Relaxed point defects in Al14P11As3 (P3)

Each is one defect in a periodic cell, named by the atoms that it adds and removes. Nearby atoms may have rearranged, and its site needn't be the most stable one. Unless it was free, the lattice is the bulk crystal's, which may come from another functional.

Si in place of one P atom (Al56As12P43Si, charge -1), relaxed in r2SCAN+rVV10:
112
Lattice="5.143 -8.9079 -6.3923 -5.143 -8.9079 6.3923 -10.286 0 -12.7845" pbc="T T T"
Al -5.146 -8.911 -19.151
P -5.141 -8.923 -16.768
Al -7.31 -9.379 -15.953
P -9.578 -15.701 -13.576
P -6.63 -13.137 -13.577
P -3.665 -10.582 -13.576
P -7.343 -9.352 -13.575
P -4.437 -6.794 -13.571
P -8.067 -5.502 -13.584
Al -8.102 -11.457 -12.758
Al -1.467 -10.184 -12.768
Al -5.153 -8.91 -12.765
Al -8.817 -7.632 -12.837
Al -5.878 -5.08 -12.758
Al -9.556 -3.807 -12.835
As -7.377 -15.294 -10.384
P -10.994 -14.002 -10.379
As -4.396 -12.7 -10.396
P -8.081 -11.48 -10.378
Si -11.74 -10.202 -10.387
P -1.455 -10.196 -10.385
P -5.147 -8.91 -10.381
As -8.771 -7.624 -10.389
As -2.238 -6.38 -10.397
P -5.86 -5.057 -10.376
As -9.554 -3.79 -10.384
Al -9.63 -15.719 -9.56
Al -6.642 -13.128 -9.561
Al -10.283 -11.885 -9.556
Al -3.645 -10.54 -9.57
Al -7.324 -9.397 -9.579
Al -0.744 -8.106 -9.561
Al -4.489 -6.793 -9.569
Al -8.024 -5.488 -9.556
Al -11.809 -4.201 -9.557
Al -5.139 -2.96 -9.567
Al -8.78 -1.64 -9.568
Al -11.021 -8.108 -9.547
P -5.878 -16.984 -7.188
P -2.92 -14.416 -7.192
P -6.621 -13.141 -7.189
P -10.268 -11.893 -7.155
P -0.002 -11.881 -7.181
P -13.97 -10.587 -7.16
P -3.664 -10.582 -7.191
P -7.337 -9.354 -7.194
P 2.946 -9.349 -7.187
P -11.015 -8.053 -7.164
P -0.736 -8.075 -7.191
P -4.436 -6.791 -7.191
P -8.066 -5.507 -7.184
P -1.479 -4.235 -7.189
P -5.141 -2.968 -7.176
Al -7.359 -15.275 -6.455
Al -4.407 -12.717 -6.454
Al 1.482 -7.631 -6.451
Al -2.217 -6.367 -6.455
Al -9.555 -3.808 -6.454
Al -0.728 -14.001 -6.375
Al -8.087 -11.456 -6.366
Al 2.202 -11.455 -6.38
Al -11.749 -10.184 -6.403
Al -1.464 -10.185 -6.374
Al -5.153 -8.908 -6.383
Al -8.809 -7.64 -6.444
Al -12.501 -6.365 -6.443
Al -5.877 -5.083 -6.375
Al -2.941 -2.548 -6.373
As -3.657 -16.548 -4.003
P -0.72 -13.986 -3.998
As -4.41 -12.697 -4.009
P -8.096 -11.453 -3.983
P 2.187 -11.437 -4.002
P -11.738 -10.199 -4.003
P -1.452 -10.199 -3.996
P -5.15 -8.908 -4.003
As -8.782 -7.651 -3.993
As 1.509 -7.63 -4.006
As -2.244 -6.391 -4.013
P -5.86 -5.071 -3.991
As 0.7 -3.783 -3.998
P -2.964 -2.546 -3.99
Al -2.886 -14.395 -3.166
Al -6.654 -13.123 -3.165
Al 0.01 -11.886 -3.188
Al -3.65 -10.539 -3.186
Al -7.302 -9.392 -3.165
Al -11.027 -8.116 -3.17
Al -0.729 -8.103 -3.181
Al -4.48 -6.805 -3.171
Al -8.026 -5.495 -3.168
Al 2.254 -5.462 -3.175
Al -1.523 -4.229 -3.169
Al -5.142 -2.969 -3.174
Al -2.175 -0.474 -3.174
P -2.92 -14.408 -0.797
P 0.007 -11.884 -0.823
P -3.67 -10.584 -0.828
P -7.329 -9.352 -0.788
P -0.731 -8.067 -0.829
P -4.429 -6.798 -0.794
P -1.488 -4.24 -0.798
Al -4.402 -12.702 -0.051
Al -8.806 -7.64 -0.059
Al -0.723 -13.982 0.024
Al -1.461 -10.184 0.007
Al -5.132 -8.92 0.027
Al -2.204 -6.379 -0.048
P -5.174 -8.907 2.404
As -2.227 -6.355 2.399
Al -3.651 -10.531 3.233
Al -4.471 -6.807 3.216

Si in place of one P atom (Al56As12P43Si, charge +1), relaxed in r2SCAN+rVV10:
112
Lattice="5.143 -8.9079 -6.3923 -5.143 -8.9079 6.3923 -10.286 0 -12.7845" pbc="T T T"
Al -5.166 -8.898 -19.145
P -5.136 -8.888 -16.77
Al -7.292 -9.377 -15.958
P -9.587 -15.697 -13.579
P -6.627 -13.146 -13.584
P -3.661 -10.584 -13.584
P -7.329 -9.35 -13.585
P -4.432 -6.788 -13.579
P -8.063 -5.505 -13.58
Al -8.819 -7.648 -12.869
Al -8.093 -11.452 -12.783
Al -1.461 -10.182 -12.77
Al -5.139 -8.909 -12.773
Al -5.871 -5.089 -12.763
Al -9.561 -3.816 -12.847
Si -11.772 -10.248 -10.459
As -7.368 -15.281 -10.391
P -10.991 -13.923 -10.394
As -4.379 -12.693 -10.404
P -8.035 -11.457 -10.401
P -1.445 -10.189 -10.393
P -5.123 -8.896 -10.393
As -8.803 -7.675 -10.41
As -2.231 -6.359 -10.401
P -5.876 -5.071 -10.386
As -9.563 -3.792 -10.4
Al -9.611 -15.671 -9.556
Al -6.608 -13.122 -9.557
Al -3.627 -10.533 -9.576
Al -7.268 -9.386 -9.562
Al -0.747 -8.095 -9.573
Al -4.469 -6.783 -9.571
Al -11.796 -4.211 -9.551
Al -5.138 -2.963 -9.562
Al -8.776 -1.619 -9.559
Al -10.178 -11.83 -9.52
Al -11 -8.06 -9.453
Al -8.034 -5.48 -9.545
P -5.88 -16.981 -7.192
P -2.923 -14.417 -7.201
P -6.617 -13.142 -7.194
P 0.001 -11.883 -7.196
P -13.976 -10.573 -7.152
P -3.657 -10.58 -7.203
P -7.324 -9.356 -7.191
P 2.947 -9.351 -7.201
P -0.734 -8.072 -7.206
P -4.428 -6.788 -7.2
P -8.064 -5.507 -7.188
P -1.476 -4.231 -7.195
P -5.143 -2.968 -7.183
P -10.26 -11.88 -7.148
P -11.013 -8.065 -7.126
Al -7.354 -15.272 -6.454
Al -4.4 -12.713 -6.469
Al 1.476 -7.635 -6.473
Al -2.209 -6.365 -6.474
Al -9.551 -3.807 -6.453
Al -8.066 -11.457 -6.357
Al 2.195 -11.454 -6.399
Al -11.757 -10.203 -6.37
Al -1.459 -10.183 -6.399
Al -5.134 -8.905 -6.393
Al -8.779 -7.643 -6.431
Al -12.52 -6.359 -6.437
Al -5.865 -5.084 -6.381
Al -2.943 -2.549 -6.382
As -3.664 -16.529 -4.015
P -0.725 -13.97 -4.018
As -4.405 -12.679 -4.027
P 2.196 -11.452 -4.017
P -8.097 -11.446 -3.984
P -11.737 -10.194 -3.995
P -1.441 -10.184 -4.018
P -5.136 -8.89 -4.018
As -8.774 -7.648 -3.997
As 1.523 -7.622 -4.022
As -2.208 -6.353 -4.027
P -5.855 -5.07 -4.003
As 0.775 -3.746 -4.017
P -2.965 -2.536 -4.001
Al -2.892 -14.38 -3.182
Al -6.641 -13.107 -3.17
Al 0.012 -11.875 -3.211
Al -3.643 -10.524 -3.216
Al -7.289 -9.382 -3.168
Al -11.014 -8.104 -3.163
Al -0.721 -8.088 -3.204
Al -4.461 -6.783 -3.186
Al -8.015 -5.49 -3.17
Al 2.285 -5.452 -3.162
Al -1.498 -4.176 -3.177
Al -5.145 -2.967 -3.186
Al -2.204 -0.457 -3.184
P -3.685 -10.58 -0.857
P -2.922 -14.413 -0.813
P 0.02 -11.89 -0.843
P -7.334 -9.354 -0.797
P -0.731 -8.071 -0.844
P -4.431 -6.793 -0.81
P -1.484 -4.236 -0.809
Al -4.4 -12.704 -0.087
Al -1.477 -10.208 -0.084
Al -8.807 -7.639 -0.069
Al -2.212 -6.386 -0.093
Al -0.738 -13.973 0.001
Al -5.143 -8.913 -0.003
Al -5.877 -5.088 -0.005
P -5.202 -8.879 2.382
As -2.236 -6.42 2.367
Al -4.498 -6.781 3.221
Al -3.694 -10.429 3.273

Si in place of one P atom (Al56As12P43Si, atomic moments summing to 0.5 μB), relaxed in r2SCAN+rVV10:
112
Lattice="5.143 -8.9079 -6.3923 -5.143 -8.9079 6.3923 -10.286 0 -12.7845" pbc="T T T"
Al -5.156 -8.902 -19.141
P -5.139 -8.905 -16.763
Al -7.303 -9.38 -15.954
P -9.583 -15.698 -13.573
P -6.628 -13.144 -13.579
P -3.663 -10.585 -13.575
P -7.334 -9.351 -13.577
P -4.434 -6.791 -13.571
P -8.065 -5.505 -13.576
Al -8.819 -7.643 -12.852
Al -8.094 -11.455 -12.77
Al -1.464 -10.183 -12.766
Al -5.145 -8.91 -12.765
Al -5.874 -5.086 -12.755
Al -9.558 -3.812 -12.838
As -7.373 -15.291 -10.381
P -10.99 -13.956 -10.381
As -4.384 -12.698 -10.396
P -8.045 -11.472 -10.388
Si -11.753 -10.242 -10.432
P -1.449 -10.194 -10.386
P -5.135 -8.903 -10.383
As -8.803 -7.669 -10.395
As -2.236 -6.37 -10.394
P -5.876 -5.071 -10.376
As -9.561 -3.794 -10.389
Al -9.623 -15.695 -9.555
Al -6.62 -13.132 -9.555
Al -3.636 -10.538 -9.569
Al -7.293 -9.398 -9.565
Al -0.748 -8.102 -9.563
Al -4.479 -6.79 -9.566
Al -11.804 -4.212 -9.552
Al -5.143 -2.969 -9.559
Al -8.783 -1.634 -9.559
Al -10.207 -11.862 -9.528
Al -11.025 -8.077 -9.476
Al -8.041 -5.495 -9.549
P -5.878 -16.983 -7.186
P -2.921 -14.417 -7.194
P -6.618 -13.142 -7.187
P 0.001 -11.881 -7.185
P -3.66 -10.581 -7.193
P -7.33 -9.357 -7.188
P 2.947 -9.35 -7.19
P -0.734 -8.073 -7.194
P -4.431 -6.79 -7.191
P -8.066 -5.51 -7.184
P -1.476 -4.233 -7.187
P -5.141 -2.97 -7.175
P -10.263 -11.887 -7.144
P -13.972 -10.578 -7.15
P -11.017 -8.064 -7.131
Al -7.356 -15.274 -6.45
Al -4.403 -12.716 -6.458
Al 1.48 -7.633 -6.457
Al -2.212 -6.366 -6.46
Al -9.553 -3.81 -6.45
Al -0.731 -13.997 -6.384
Al -8.074 -11.458 -6.355
Al 2.2 -11.455 -6.386
Al -11.753 -10.198 -6.373
Al -1.461 -10.183 -6.382
Al -5.142 -8.906 -6.384
Al -8.791 -7.643 -6.433
Al -12.513 -6.36 -6.432
Al -5.872 -5.085 -6.375
Al -2.941 -2.548 -6.374
As -3.663 -16.538 -4.005
P -0.727 -13.973 -4.006
As -4.409 -12.687 -4.015
P -8.099 -11.453 -3.977
P 2.193 -11.448 -4.006
P -11.739 -10.201 -3.989
P -1.446 -10.191 -4.003
P -5.144 -8.898 -4.007
As -8.779 -7.651 -3.991
As 1.517 -7.624 -4.009
As -2.221 -6.367 -4.014
P -5.856 -5.072 -3.995
As 0.755 -3.747 -4.001
P -2.962 -2.542 -3.991
Al -2.892 -14.388 -3.17
Al -6.647 -13.117 -3.163
Al 0.011 -11.881 -3.198
Al -3.648 -10.532 -3.201
Al -7.297 -9.39 -3.164
Al -11.021 -8.114 -3.163
Al -0.724 -8.096 -3.192
Al -4.468 -6.794 -3.177
Al -8.019 -5.495 -3.167
Al 2.271 -5.457 -3.163
Al -1.501 -4.199 -3.172
Al -5.143 -2.97 -3.178
Al -2.195 -0.465 -3.174
P -2.921 -14.41 -0.801
P 0.016 -11.89 -0.831
P -3.681 -10.581 -0.841
P -7.332 -9.353 -0.79
P -0.731 -8.07 -0.834
P -4.429 -6.794 -0.8
P -1.484 -4.239 -0.801
Al -4.4 -12.702 -0.065
Al -1.47 -10.2 -0.056
Al -8.806 -7.639 -0.06
Al -2.208 -6.382 -0.071
Al -0.73 -13.977 0.017
Al -5.139 -8.913 0.013
P -5.197 -8.879 2.394
As -2.238 -6.393 2.385
Al -4.494 -6.787 3.224
Al -3.69 -10.454 3.265
